Relaxed point defects in AgHg2AlS4 (Pmn21)

Each is one defect in a periodic cell, named by the atoms that it adds and removes. Nearby atoms may have rearranged, and its site needn't be the most stable one. Unless it was free, the lattice is the bulk crystal's, which may come from another functional.

One S vacancy (Ag8Al8Hg16S31), relaxed in HSE06:
63
Lattice="8.1821 6.9356 -6.6649 8.1821 -6.9356 -6.6649 -8.1821 -6.9356 -6.6649" pbc="T T T"
S 6.283 -4.647 -17.42
S 10.081 -4.647 -17.42
Al 8.182 -5.724 -17.285
Ag 4.085 -5.834 -16.582
S 2.256 -9.134 -14.117
S 2.213 -2.232 -14.055
S 4.322 -5.981 -14.031
S 6.011 -2.398 -14.033
S 10.353 -2.398 -14.033
Hg 2.185 -11.578 -13.351
Al 4.147 -8.14 -13.35
Hg 6.764 -5.079 -13.407
Hg 9.6 -5.079 -13.407
Hg 2.201 -4.717 -13.374
Al 4.152 -1.276 -13.348
Al 12.212 -1.276 -13.348
Ag 8.182 -1.128 -13.35
Ag 0 -1.084 -13.237
S 4.087 -8.223 -11.085
S 4.126 -1.198 -11.079
S 12.238 -1.198 -11.079
S 0 -7.816 -10.811
S -1.908 -4.707 -10.789
S 1.908 -4.707 -10.789
S 8.182 -0.869 -10.769
S 6.323 -4.715 -10.735
S 10.042 -4.715 -10.735
S 0 -0.974 -10.653
S 6.287 2.271 -10.718
S 10.077 2.271 -10.718
Ag 4.134 -5.865 -10.029
Al 0 -5.672 -10.038
Hg -2.173 -2.324 -9.955
Hg 2.173 -2.324 -9.955
Hg 6.198 -2.297 -10.033
Hg 10.166 -2.297 -10.033
Al 8.182 1.257 -9.979
Al 8.182 -5.669 -9.889
Ag 4.097 1.101 -9.917
Hg -2.014 -9.017 -9.829
Hg 2.014 -9.017 -9.829
S 0 -5.707 -7.768
S 8.182 1.299 -7.713
S 8.182 -5.662 -7.624
S 5.926 -2.198 -7.452
S -4.013 -6.051 -7.444
S 4.013 -6.051 -7.444
S -2.108 -2.185 -7.406
S 2.108 -2.185 -7.406
S 3.86 0.955 -7.367
S 5.969 4.703 -7.39
Hg 5.997 -4.642 -6.686
Al 4.035 -1.204 -6.686
Ag 8.182 -1.091 -6.725
Ag 0 -0.751 -6.733
Hg 5.981 2.219 -6.709
Hg -2.013 -4.664 -6.596
Hg 2.013 -4.664 -6.596
S 4.095 -1.287 -4.42
S 0 -0.851 -4.083
Ag 4.048 1.07 -3.364
Hg -2.005 -2.197 -3.267
Hg 2.005 -2.197 -3.267
